Relaxed point defects in SSe3 (C2)

Each is one defect in a periodic cell, named by the atoms that it adds and removes. Nearby atoms may have rearranged, and its site needn't be the most stable one. Unless it was free, the lattice is the bulk crystal's, which may come from another functional.

One Se vacancy (S24Se71, charge +2), relaxed in r2SCAN+rVV10:
95
Lattice="7.5135 8.6242 -0.0001 7.5135 -8.6242 -0.0001 -0.1018 0 -19.4824" pbc="T T T"
S 7.442 -7.82 -19.47
S 7.338 0.738 -19.475
S 11.265 3.052 -19.469
S 3.727 2.903 -19.444
S 12.035 -2.576 -18.069
S 4.377 -2.469 -18.075
S 8.198 3.847 -18.097
S 8.16 -4.621 -18.004
S 0.658 -0.471 -18.033
S 8.262 -0.366 -18.029
S 4.355 1.595 -17.971
S 12.038 1.824 -18.008
Se 2.831 -2.664 -16.462
Se 10.459 -2.679 -16.496
Se 14.091 -0.555 -16.452
Se 10.415 1.684 -16.464
Se 6.58 3.691 -16.533
Se 6.62 -4.382 -16.413
Se 6.673 -0.548 -16.379
Se 2.741 1.615 -16.422
Se 7.361 -2.538 -15.175
Se 7.393 -7.721 -14.755
Se 3.648 -1.173 -14.776
Se 11.245 -1.224 -14.787
Se 3.622 3.081 -14.772
Se 11.2 3.145 -14.772
Se 7.366 5.142 -14.828
Se 7.572 1.227 -14.587
Se 12.047 -2.717 -13.106
Se 4.545 -2.631 -13.106
Se 0.748 -0.593 -13.118
Se 4.493 1.621 -13.099
Se 12.009 1.588 -13.128
Se 8.219 3.641 -13.14
Se 8.43 -0.269 -12.99
Se 2.837 -2.714 -11.451
Se 10.333 -2.697 -11.451
Se 14.078 -0.615 -11.438
Se 6.679 -0.461 -11.366
Se 2.785 1.636 -11.443
Se 10.403 1.633 -11.417
Se 6.51 3.685 -11.425
Se 5.973 -5.016 -10.996
Se 7.465 -7.793 -9.759
Se 11.204 -1.27 -9.753
Se 3.654 -1.221 -9.76
Se 3.687 3.064 -9.764
Se 7.433 5.178 -9.803
Se 7.205 -3.547 -9.697
Se 11.435 3.16 -9.705
Se 7.517 0.941 -9.649
Se 8.3 -4.899 -8.062
Se 12.079 -2.731 -8.082
Se 0.8 -0.606 -8.079
Se 4.53 1.581 -8.095
Se 8.353 3.785 -8.113
Se 4.484 -2.643 -8.039
Se 8.375 -0.597 -8.033
Se 12.256 1.52 -8.025
Se 2.781 -2.686 -6.368
Se 10.397 -2.734 -6.391
Se 6.67 -0.573 -6.371
Se 14.104 -0.545 -6.393
Se 2.847 1.618 -6.399
Se 10.519 1.667 -6.419
Se 6.652 3.713 -6.427
Se 6.639 -4.833 -6.346
Se 7.461 5.209 -4.761
Se 7.477 -7.698 -4.727
Se 7.531 -3.373 -4.698
Se 11.249 -1.253 -4.725
Se 3.686 -1.214 -4.721
Se 7.564 0.895 -4.715
Se 3.771 3.066 -4.734
Se 11.321 3.124 -4.709
Se 4.541 -2.682 -3.057
Se 4.589 1.587 -3.055
Se 8.366 3.763 -3.096
Se 8.38 -4.858 -3.039
Se 12.118 -2.708 -3.05
Se 0.801 -0.543 -3.046
Se 8.402 -0.55 -3.017
Se 12.125 1.633 -3.02
S 6.786 -4.731 -1.469
S 2.947 -2.599 -1.487
S 6.761 -0.518 -1.477
S 3.017 1.748 -1.455
S 6.782 3.814 -1.515
S 10.559 -2.613 -1.441
S 14.26 -0.414 -1.444
S 10.565 1.804 -1.415
S 7.521 -3.445 -0.051
S 3.664 -1.289 -0.067
S 7.518 5.074 -0.061
S 11.313 -1.335 -0.019

One Se vacancy (S24Se71, charge -2), relaxed in r2SCAN+rVV10:
95
Lattice="7.5135 8.6242 -0.0001 7.5135 -8.6242 -0.0001 -0.1018 0 -19.4824" pbc="T T T"
S 7.32 -3.426 -19.474
S 11.241 2.949 -19.477
S 3.557 -1.449 -19.418
S 11.336 -1.418 -19.381
S 7.473 0.868 -19.42
S 7.323 5.168 -19.439
S 8.169 -4.628 -18.03
S 12.022 -2.738 -17.952
S 0.694 -0.388 -18.045
S 8.149 -0.448 -17.996
S 11.997 1.722 -18.021
S 4.467 1.821 -18.011
S 8.212 4.091 -17.971
S 4.085 -2.72 -17.938
Se 10.383 1.597 -16.455
Se 9.783 5.703 -16.504
Se 6.6 -4.793 -16.433
Se 10.424 -2.674 -16.367
Se 6.532 -0.544 -16.446
Se 14.156 -0.509 -16.449
Se 2.851 1.674 -16.447
Se 7.171 4.969 -14.87
Se 7.501 -7.678 -14.768
Se 3.493 -1.387 -14.828
Se 7.349 1.01 -14.812
Se 3.725 3.114 -14.771
Se 11.145 3.122 -14.803
Se 7.438 -3.336 -14.748
Se 11.413 -1.28 -14.731
Se 12.401 -2.773 -13.163
Se 4.393 -2.744 -13.152
Se 8.305 -0.427 -13.176
Se 8.337 -4.813 -13.099
Se 0.87 -0.528 -13.113
Se 4.544 1.65 -13.092
Se 12.106 1.686 -13.132
Se 8.157 3.766 -13.135
Se 10.511 -2.664 -11.463
Se 6.637 -0.554 -11.485
Se 6.639 -4.821 -11.422
Se 2.737 -2.764 -11.426
Se 14.18 -0.517 -11.434
Se 2.819 1.635 -11.438
Se 10.416 1.638 -11.448
Se 6.547 3.745 -11.362
Se 7.494 -3.347 -9.752
Se 3.652 -1.268 -9.78
Se 11.278 -1.237 -9.764
Se 7.452 0.918 -9.786
Se 3.646 3.119 -9.752
Se 11.234 3.105 -9.761
Se 7.487 -7.656 -9.749
Se 7.417 5.238 -9.713
Se 8.339 -4.797 -8.06
Se 4.56 -2.682 -8.096
Se 0.813 -0.512 -8.068
Se 8.351 -0.524 -8.103
Se 4.517 1.633 -8.092
Se 12.133 1.641 -8.096
Se 8.305 3.758 -8.07
Se 12.088 -2.688 -8.035
Se 6.63 -4.801 -6.382
Se 2.872 -2.71 -6.399
Se 10.376 -2.66 -6.36
Se 6.657 -0.526 -6.409
Se 14.145 -0.495 -6.387
Se 2.844 1.625 -6.393
Se 10.438 1.608 -6.411
Se 6.614 3.727 -6.391
Se 7.504 -7.648 -4.719
Se 7.474 -3.329 -4.699
Se 3.725 -1.235 -4.721
Se 11.261 -1.224 -4.666
Se 7.521 0.942 -4.721
Se 3.71 3.099 -4.716
Se 11.294 3.071 -4.728
Se 7.49 5.2 -4.727
Se 8.383 3.757 -3.074
Se 8.337 -4.779 -3.011
Se 4.525 -2.696 -3.018
Se 12.123 -2.708 -3.001
Se 0.828 -0.504 -3.04
Se 8.298 -0.513 -2.991
Se 4.587 1.64 -3.047
Se 12.144 1.614 -3.043
S 2.9 -2.626 -1.469
S 6.734 -4.712 -1.442
S 10.567 -2.542 -1.373
S 6.723 -0.306 -1.403
S 14.29 -0.345 -1.446
S 3.029 1.717 -1.439
S 10.569 1.703 -1.44
S 6.826 3.886 -1.418
S 7.559 -7.734 -0.001
S 3.78 3.002 -0.007

One Se vacancy (S24Se71, charge -4), relaxed in r2SCAN+rVV10:
95
Lattice="7.5135 8.6242 -0.0001 7.5135 -8.6242 -0.0001 -0.1018 0 -19.4824" pbc="T T T"
S 7.349 -3.346 -19.453
S 3.432 -1.416 -19.478
S 7.469 -7.752 -19.448
S 11.298 -1.392 -19.422
S 7.465 1.005 -19.429
S 11.981 1.806 -18.052
S 8.172 -4.583 -18.031
S 12.018 -2.673 -17.968
S 4.1 -2.616 -17.996
S 0.659 -0.458 -18.017
S 8.156 -0.309 -17.995
S 4.462 1.814 -18.048
S 7.935 4.199 -17.914
Se 2.872 1.625 -16.471
Se 9.81 5.648 -16.458
Se 6.621 -4.742 -16.414
Se 10.39 -2.631 -16.4
Se 14.14 -0.485 -16.407
Se 6.624 -0.354 -16.372
Se 10.425 1.631 -16.441
Se 7.461 4.568 -15.061
Se 3.506 -1.474 -14.809
Se 3.747 3.1 -14.823
Se 11.245 3.117 -14.778
Se 7.573 -7.7 -14.745
Se 7.458 -3.265 -14.741
Se 11.314 -1.227 -14.729
Se 7.533 1.171 -14.712
Se 12.319 -2.736 -13.157
Se 8.442 -4.738 -13.141
Se 4.405 -2.778 -13.091
Se 0.879 -0.631 -13.122
Se 8.288 -0.406 -13.051
Se 12.222 1.631 -13.142
Se 4.589 1.661 -13.14
Se 8.326 3.713 -13.058
Se 2.871 1.603 -11.462
Se 6.76 -4.846 -11.439
Se 2.722 -2.816 -11.38
Se 10.617 -2.714 -11.427
Se 14.222 -0.536 -11.418
Se 6.618 -0.386 -11.391
Se 10.625 1.606 -11.388
Se 6.604 3.77 -11.353
Se 7.567 -3.338 -9.754
Se 11.623 3.042 -9.755
Se 7.601 -7.719 -9.729
Se 11.478 -1.417 -9.667
Se 3.644 -1.304 -9.745
Se 7.557 1.117 -9.705
Se 3.668 3.093 -9.738
Se 7.436 5.153 -9.601
Se 8.721 3.723 -8.272
Se 8.387 -4.785 -8.067
Se 4.538 -2.713 -8.098
Se 0.863 -0.618 -8.053
Se 8.327 -0.425 -8.055
Se 12.348 1.569 -8.091
Se 4.472 1.674 -8.021
Se 12.299 -2.97 -7.931
Se 2.646 -3.017 -6.528
Se 10.487 1.659 -6.469
Se 6.612 -4.783 -6.388
Se 10.385 -2.666 -6.372
Se 14.144 -0.598 -6.397
Se 6.607 -0.456 -6.403
Se 2.622 1.582 -6.384
Se 6.226 3.653 -6.172
Se 7.411 -7.677 -4.752
Se 3.513 -1.4 -4.824
Se 7.392 1.116 -4.782
Se 11.276 3.095 -4.765
Se 7.487 5.081 -4.821
Se 7.418 -3.336 -4.691
Se 11.272 -1.24 -4.726
Se 3.294 3.092 -4.728
Se 4.4 -2.694 -3.074
Se 0.801 -0.484 -3.058
Se 4.4 1.706 -3.112
Se 8.331 3.698 -3.082
Se 8.208 -4.827 -2.981
Se 12.158 -2.71 -3.045
Se 8.235 -0.388 -3.031
Se 12.14 1.648 -3.049
S 2.782 -2.635 -1.489
S 10.541 1.701 -1.461
S 6.748 3.895 -1.474
S 6.631 -4.602 -1.373
S 10.591 -2.547 -1.421
S 14.277 -0.303 -1.436
S 6.71 -0.17 -1.416
S 2.94 1.739 -1.426
S 3.743 3.012 -0.01
S 11.2 2.99 -0.006
S 7.349 5.229 -0.042

One Se vacancy (S24Se71, charge -6), relaxed in r2SCAN+rVV10:
95
Lattice="7.5135 8.6242 -0.0001 7.5135 -8.6242 -0.0001 -0.1018 0 -19.4824" pbc="T T T"
S 3.748 -1.337 -19.451
S 11.166 3.025 -19.45
S 7.516 -3.518 -19.445
S 11.752 -2.596 -18.114
S 8.17 4.106 -18.082
S 8.201 -4.813 -18.005
S 4.623 -2.572 -18.046
S 0.596 -0.395 -18.014
S 8.228 -0.31 -18.035
S 4.415 1.735 -18.024
S 11.819 1.693 -18.032
Se 10.152 -2.8 -16.48
Se 6.616 -4.947 -16.438
Se 3.096 -2.677 -16.382
Se 6.709 -0.451 -16.367
Se 14.034 -0.498 -16.433
Se 2.885 1.57 -16.383
Se 10.294 1.761 -16.393
Se 6.672 3.954 -16.424
Se 11.092 -1.285 -14.855
Se 7.407 -7.687 -14.688
Se 4.083 -1.419 -14.666
Se 7.588 1.005 -14.705
Se 3.76 3.045 -14.721
Se 11.348 3.165 -14.723
Se 7.528 5.445 -14.739
Se 7.903 -4.1 -14.47
Se 5.34 -2.965 -13.107
Se 11.684 -2.755 -13.121
Se 8.455 -0.683 -13.094
Se 4.714 1.56 -13.114
Se 12.084 1.617 -13.066
Se 8.445 3.939 -13.12
Se 0.52 -0.543 -12.977
Se 9.502 -3.388 -12.211
Se 3.426 -2.792 -11.481
Se 3.018 1.482 -11.457
Se 6.728 3.84 -11.473
Se 7.055 -4.575 -11.437
Se 6.793 -0.541 -11.414
Se 10.349 1.669 -11.423
Se 13.515 -0.629 -11.205
Se 3.894 3.09 -9.889
Se 7.164 -7.699 -9.765
Se 11.23 -1.168 -9.829
Se 7.511 5.366 -9.801
Se 7.633 0.992 -9.749
Se 11.219 3.171 -9.713
Se 4.097 -1.528 -9.636
Se 7.236 -3.395 -9.406
Se 11.996 -2.757 -8.266
Se 8.627 -4.806 -8.157
Se 4.735 1.683 -8.183
Se 0.645 -0.467 -8.121
Se 8.538 -0.47 -8.119
Se 8.394 3.926 -8.129
Se 4.878 -3.099 -7.924
Se 11.855 1.759 -7.911
Se 10.056 -3.122 -6.793
Se 6.717 -0.623 -6.469
Se 2.963 1.624 -6.511
Se 6.598 3.812 -6.469
Se 2.787 -2.523 -6.382
Se 13.998 -0.554 -6.393
Se 10.009 1.787 -6.342
Se 6.118 -5.189 -6.021
Se 11.056 -1.329 -4.909
Se 7.357 -7.66 -4.764
Se 7.439 -3.672 -4.783
Se 7.364 0.911 -4.775
Se 3.71 3.12 -4.804
Se 3.774 -1.179 -4.747
Se 10.622 3.38 -4.699
Se 7.323 5.24 -4.731
Se 11.941 -2.647 -3.197
Se 11.854 1.977 -3.178
Se 4.605 -2.678 -3.059
Se 8.352 -0.498 -3.104
Se 4.613 1.69 -3.092
Se 8.31 -4.973 -3.018
Se 0.746 -0.538 -3.046
Se 8.125 3.782 -2.997
S 10.363 -2.606 -1.564
S 6.794 -0.405 -1.455
S 14.176 -0.296 -1.491
S 3.014 1.653 -1.488
S 10.44 1.847 -1.463
S 6.752 -4.699 -1.4
S 3.068 -2.557 -1.426
S 6.523 4.07 -1.382
S 11.127 -1.372 -0.098
S 7.489 -7.762 0
S 7.501 0.888 -0.018
S 3.671 2.912 -0.006
S 7.428 5.321 -0.033

One Se vacancy (S24Se71, charge +1, atomic moments summing to 0.6 μB), loosely relaxed in r2SCAN+rVV10:
95
Lattice="7.5135 8.6242 -0.0001 7.5135 -8.6242 -0.0001 -0.1018 0 -19.4824" pbc="T T T"
S 7.436 -7.828 -19.465
S 7.302 0.736 -19.463
S 3.715 2.915 -19.424
S 11.261 3.026 -19.446
S 4.377 -2.486 -18.089
S 8.195 3.83 -18.081
S 8.174 -4.628 -18.031
S 12.037 -2.57 -18.042
S 0.665 -0.463 -18.016
S 8.233 -0.373 -18.029
S 12.03 1.798 -17.984
S 4.325 1.606 -17.945
Se 2.842 -2.677 -16.465
Se 10.456 -2.638 -16.467
Se 6.585 3.687 -16.51
Se 6.62 -4.429 -16.438
Se 6.63 -0.599 -16.391
Se 14.11 -0.529 -16.421
Se 2.706 1.64 -16.399
Se 10.413 1.658 -16.432
Se 7.339 -2.588 -15.186
Se 3.659 -1.19 -14.783
Se 11.262 -1.19 -14.753
Se 7.396 5.124 -14.807
Se 7.406 -7.689 -14.726
Se 3.599 3.101 -14.75
Se 11.211 3.116 -14.733
Se 7.537 1.129 -14.593
Se 4.602 -2.656 -13.126
Se 12.069 -2.699 -13.091
Se 0.744 -0.558 -13.074
Se 4.459 1.624 -13.084
Se 12.028 1.631 -13.052
Se 8.239 3.609 -13.131
Se 8.352 -0.367 -12.995
Se 2.897 -2.737 -11.472
Se 10.337 -2.723 -11.459
Se 6.637 -4.891 -11.409
Se 6.601 -0.497 -11.368
Se 14.079 -0.544 -11.4
Se 2.755 1.65 -11.42
Se 10.351 1.668 -11.36
Se 6.539 3.688 -11.413
Se 7.431 -7.672 -9.754
Se 7.434 -3.5 -9.784
Se 11.157 -1.255 -9.762
Se 3.688 -1.243 -9.784
Se 7.47 5.161 -9.785
Se 7.459 0.934 -9.669
Se 3.676 3.071 -9.749
Se 11.25 3.132 -9.713
Se 4.595 -2.676 -8.107
Se 12.065 -2.701 -8.098
Se 0.789 -0.539 -8.091
Se 4.525 1.577 -8.088
Se 12.071 1.615 -8.059
Se 8.332 3.729 -8.085
Se 8.324 -4.92 -8.041
Se 8.327 -0.56 -8.029
Se 6.615 -4.842 -6.384
Se 2.888 -2.729 -6.433
Se 10.392 -2.724 -6.397
Se 6.621 -0.553 -6.364
Se 14.136 -0.539 -6.404
Se 2.849 1.592 -6.386
Se 10.388 1.637 -6.367
Se 6.623 3.746 -6.411
Se 3.708 -1.248 -4.754
Se 7.504 5.222 -4.757
Se 7.474 -7.686 -4.726
Se 7.5 -3.376 -4.727
Se 11.243 -1.238 -4.729
Se 7.494 0.913 -4.695
Se 3.748 3.055 -4.723
Se 11.269 3.089 -4.693
Se 8.372 -4.841 -3.062
Se 4.567 -2.7 -3.068
Se 12.13 -2.693 -3.058
Se 0.834 -0.525 -3.055
Se 8.362 3.759 -3.083
Se 8.362 -0.539 -3.014
Se 4.554 1.586 -3.029
Se 12.088 1.611 -3.004
S 6.782 -4.744 -1.484
S 2.965 -2.615 -1.504
S 6.73 -0.52 -1.469
S 6.774 3.835 -1.502
S 10.577 -2.6 -1.441
S 14.293 -0.433 -1.45
S 2.983 1.768 -1.428
S 10.54 1.782 -1.384
S 7.519 -3.455 -0.067
S 3.661 -1.302 -0.078
S 11.333 -1.333 -0.007
S 7.531 5.074 -0.041

One Se vacancy (S24Se71, charge -1, atomic moments summing to 0.6 μB), loosely relaxed in r2SCAN+rVV10:
95
Lattice="7.5135 8.6242 -0.0001 7.5135 -8.6242 -0.0001 -0.1018 0 -19.4824" pbc="T T T"
S 3.593 -1.389 -19.453
S 11.312 -1.403 -19.397
S 7.488 0.854 -19.413
S 7.401 5.127 -19.447
S 11.954 1.771 -18.051
S 8.164 -4.658 -18.039
S 12.015 -2.7 -17.956
S 4.233 -2.646 -17.985
S 8.187 -0.478 -18.013
S 0.677 -0.394 -18.037
S 4.47 1.808 -18.013
S 8.04 4.092 -17.873
Se 6.571 -0.576 -16.465
Se 10.372 1.611 -16.469
Se 6.598 -4.811 -16.435
Se 2.553 -2.755 -16.408
Se 10.398 -2.691 -16.401
Se 14.128 -0.497 -16.449
Se 2.861 1.663 -16.448
Se 7.379 5.067 -14.918
Se 7.47 -7.657 -14.772
Se 7.447 -3.353 -14.752
Se 3.613 -1.3 -14.765
Se 11.275 -1.225 -14.757
Se 7.377 0.97 -14.832
Se 3.751 3.108 -14.78
Se 11.17 3.097 -14.794
Se 8.296 -0.452 -13.155
Se 8.217 3.8 -13.173
Se 8.334 -4.832 -13.1
Se 4.468 -2.737 -13.1
Se 12.219 -2.712 -13.137
Se 0.814 -0.504 -13.103
Se 4.559 1.63 -13.104
Se 12.09 1.651 -13.119
Se 10.478 -2.688 -11.461
Se 6.613 -0.546 -11.468
Se 6.646 -4.839 -11.413
Se 2.768 -2.739 -11.416
Se 14.151 -0.504 -11.421
Se 2.838 1.645 -11.446
Se 10.388 1.625 -11.442
Se 6.561 3.761 -11.409
Se 3.667 -1.25 -9.768
Se 11.264 -1.234 -9.752
Se 7.443 0.932 -9.782
Se 11.226 3.083 -9.756
Se 7.489 -7.67 -9.731
Se 7.508 -3.362 -9.749
Se 3.693 3.094 -9.747
Se 7.425 5.225 -9.739
Se 8.351 -4.819 -8.058
Se 4.553 -2.689 -8.089
Se 0.815 -0.538 -8.064
Se 8.332 -0.516 -8.1
Se 4.546 1.62 -8.074
Se 12.101 1.622 -8.078
Se 8.302 3.76 -8.07
Se 12.097 -2.7 -8.05
Se 6.634 -4.818 -6.392
Se 2.866 -2.709 -6.397
Se 10.392 -2.666 -6.37
Se 6.643 -0.53 -6.407
Se 14.146 -0.527 -6.388
Se 2.856 1.617 -6.39
Se 10.4 1.604 -6.399
Se 6.617 3.745 -6.377
Se 7.497 -7.664 -4.731
Se 7.479 -3.352 -4.708
Se 3.725 -1.227 -4.729
Se 11.263 -1.228 -4.674
Se 7.496 0.933 -4.714
Se 3.71 3.095 -4.717
Se 11.245 3.08 -4.724
Se 7.487 5.21 -4.699
Se 0.833 -0.503 -3.05
Se 12.12 1.626 -3.051
Se 8.329 -4.811 -3.023
Se 4.55 -2.678 -3.031
Se 12.111 -2.716 -3.006
Se 8.29 -0.527 -2.999
Se 4.572 1.631 -3.045
Se 8.315 3.735 -3.012
S 6.724 -4.729 -1.454
S 2.934 -2.592 -1.471
S 14.288 -0.368 -1.456
S 10.535 1.671 -1.464
S 10.555 -2.547 -1.386
S 6.732 -0.314 -1.396
S 3.007 1.724 -1.442
S 6.75 3.824 -1.419
S 7.547 -7.756 -0.006
S 7.435 -3.453 -0.007
S 3.765 2.99 0
S 11.223 2.965 -0.021

One S vacancy (S23Se72, charge +2), relaxed in r2SCAN+rVV10:
95
Lattice="7.5135 8.6242 -0.0001 7.5135 -8.6242 -0.0001 -0.1018 0 -19.4824" pbc="T T T"
S 11.132 -1.368 -19.403
S 11.196 2.954 -19.449
S 4.465 1.778 -18.051
S 8.168 -4.77 -18.041
S 11.937 -2.648 -17.971
S 4.346 -2.485 -18.033
S 8.172 -0.414 -18.034
S 11.935 1.671 -18.029
S 8.204 3.938 -18.047
S 1.283 -1.011 -17.543
Se 10.319 1.579 -16.47
Se 6.599 -4.839 -16.45
Se 10.343 -2.713 -16.407
Se 2.64 -2.532 -16.375
Se 6.607 -0.498 -16.435
Se 2.911 1.688 -16.428
Se 6.646 3.796 -16.433
Se 6.99 7.935 -16.406
Se 7.552 -7.668 -14.754
Se 7.434 -3.368 -14.77
Se 11.233 -1.221 -14.769
Se 7.471 0.95 -14.754
Se 11.116 3.09 -14.823
Se 3.683 -1.032 -14.688
Se 3.738 3.128 -14.739
Se 7.476 5.207 -14.697
Se 8.278 -4.839 -13.088
Se 12.089 -2.668 -13.081
Se 4.434 -2.632 -13.112
Se 8.321 -0.542 -13.09
Se 4.578 1.598 -13.072
Se 12.047 1.693 -13.126
Se 0.793 -0.497 -13.023
Se 8.359 3.723 -13.041
Se 6.575 -4.791 -11.413
Se 10.372 -2.681 -11.42
Se 2.79 -2.637 -11.382
Se 6.619 -0.538 -11.423
Se 14.098 -0.45 -11.386
Se 10.361 1.617 -11.447
Se 2.867 1.655 -11.397
Se 6.628 3.757 -11.402
Se 11.21 -1.19 -9.76
Se 11.181 3.106 -9.758
Se 7.464 -7.586 -9.743
Se 7.462 -3.339 -9.741
Se 3.718 -1.188 -9.723
Se 7.464 0.928 -9.742
Se 3.746 3.107 -9.726
Se 7.464 5.242 -9.741
Se 8.351 -4.791 -8.071
Se 4.554 -2.681 -8.064
Se 12.137 -2.638 -8.101
Se 8.309 -0.539 -8.061
Se 0.83 -0.449 -8.098
Se 12.06 1.652 -8.088
Se 8.299 3.757 -8.08
Se 4.567 1.618 -8.037
Se 14.136 -0.498 -6.46
Se 6.648 -4.839 -6.397
Se 2.838 -2.668 -6.403
Se 10.492 -2.632 -6.372
Se 6.607 -0.542 -6.394
Se 10.35 1.596 -6.411
Se 2.88 1.694 -6.358
Se 6.567 3.722 -6.443
Se 11.245 -1.034 -4.796
Se 7.452 5.206 -4.787
Se 7.377 -7.668 -4.73
Se 7.491 -3.368 -4.714
Se 3.695 -1.22 -4.715
Se 7.457 0.95 -4.731
Se 3.811 3.091 -4.661
Se 11.189 3.126 -4.745
Se 4.583 -2.713 -3.076
Se 12.289 -2.534 -3.11
Se 12.017 1.687 -3.057
Se 7.935 7.934 -3.079
Se 8.326 -4.839 -3.034
Se 8.319 -0.499 -3.049
Se 4.609 1.58 -3.014
Se 8.281 3.796 -3.05
S 13.643 -1.012 -1.938
S 2.99 -2.648 -1.511
S 10.583 -2.484 -1.452
S 6.755 -0.414 -1.45
S 2.993 1.671 -1.455
S 6.757 -4.771 -1.443
S 10.462 1.777 -1.434
S 6.723 3.938 -1.435
S 3.795 -1.368 -0.08
S 7.513 -3.503 -0.001
S 7.515 0.835 -0.001
S 3.73 2.955 -0.036
S 7.515 5.192 0

One S vacancy (S23Se72, charge -2), loosely relaxed in r2SCAN+rVV10:
95
Lattice="7.5135 8.6242 -0.0001 7.5135 -8.6242 -0.0001 -0.1018 0 -19.4824" pbc="T T T"
S 7.455 -7.565 -19.453
S 7.254 -3.628 -19.4
S 3.955 -1.559 -19.378
S 3.59 2.984 -19.429
S 11.886 -2.523 -18.055
S 8.156 -0.422 -18.067
S 0.715 -0.256 -18.036
S 4.415 1.744 -17.998
S 11.826 1.709 -18.026
S 8.148 3.984 -18.038
S 4.656 -2.889 -17.948
Se 6.942 -5.126 -16.471
Se 10.257 -2.815 -16.496
Se 6.588 -0.601 -16.483
Se 2.933 -2.732 -16.421
Se 14.19 -0.309 -16.448
Se 10.225 1.648 -16.444
Se 2.838 1.651 -16.41
Se 6.568 3.886 -16.444
Se 7.414 -7.318 -14.859
Se 11.063 -1.282 -14.853
Se 7.538 -3.592 -14.812
Se 3.791 -1.294 -14.776
Se 7.363 0.915 -14.802
Se 11.096 3.093 -14.777
Se 7.428 5.364 -14.768
Se 3.711 3.078 -14.72
Se 12.016 -2.641 -13.152
Se 4.691 -2.778 -13.118
Se 0.783 -0.451 -13.099
Se 8.263 -0.535 -13.133
Se 4.565 1.581 -13.062
Se 11.999 1.612 -13.138
Se 8.248 3.841 -13.122
Se 8.387 -4.922 -13.019
Se 10.297 1.609 -11.451
Se 6.634 -4.931 -11.387
Se 2.974 -2.743 -11.44
Se 10.339 -2.683 -11.442
Se 6.592 -0.567 -11.433
Se 14.153 -0.469 -11.446
Se 2.866 1.541 -11.389
Se 6.564 3.862 -11.428
Se 11.18 -1.191 -9.77
Se 7.414 0.956 -9.784
Se 11.18 3.066 -9.773
Se 7.452 5.332 -9.768
Se 7.487 -7.681 -9.709
Se 7.482 -3.445 -9.74
Se 3.766 -1.282 -9.748
Se 3.704 3.051 -9.728
Se 8.362 -4.888 -8.065
Se 4.638 -2.748 -8.061
Se 12.055 -2.646 -8.093
Se 8.285 -0.495 -8.102
Se 12.024 1.603 -8.087
Se 8.284 3.845 -8.091
Se 0.822 -0.535 -8.022
Se 4.578 1.614 -8.034
Se 6.634 -4.89 -6.421
Se 2.954 -2.716 -6.357
Se 10.346 -2.685 -6.415
Se 6.602 -0.498 -6.41
Se 14.146 -0.49 -6.356
Se 10.317 1.625 -6.415
Se 6.596 3.848 -6.396
Se 2.893 1.608 -6.342
Se 7.477 -3.382 -4.788
Se 7.501 -7.623 -4.693
Se 3.851 -1.339 -4.659
Se 11.172 -1.2 -4.725
Se 7.46 0.98 -4.744
Se 3.739 3.103 -4.686
Se 11.208 3.081 -4.73
Se 7.454 5.318 -4.717
Se 8.296 -0.506 -3.072
Se 8.235 -4.835 -3.041
Se 4.787 -2.887 -3.003
Se 11.982 -2.647 -3.019
Se 0.799 -0.464 -2.975
Se 12.01 1.606 -3.044
Se 4.605 1.661 -2.998
Se 8.297 3.848 -3.038
S 6.729 -0.401 -1.477
S 10.411 1.716 -1.476
S 6.687 -4.755 -1.396
S 3.21 -2.642 -1.394
S 10.377 -2.575 -1.441
S 14.278 -0.202 -1.384
S 3.012 1.716 -1.414
S 6.726 3.991 -1.443
S 11.182 -1.322 -0.012
S 7.469 0.838 -0.017
S 11.196 2.94 -0.007
S 7.521 5.241 -0.011
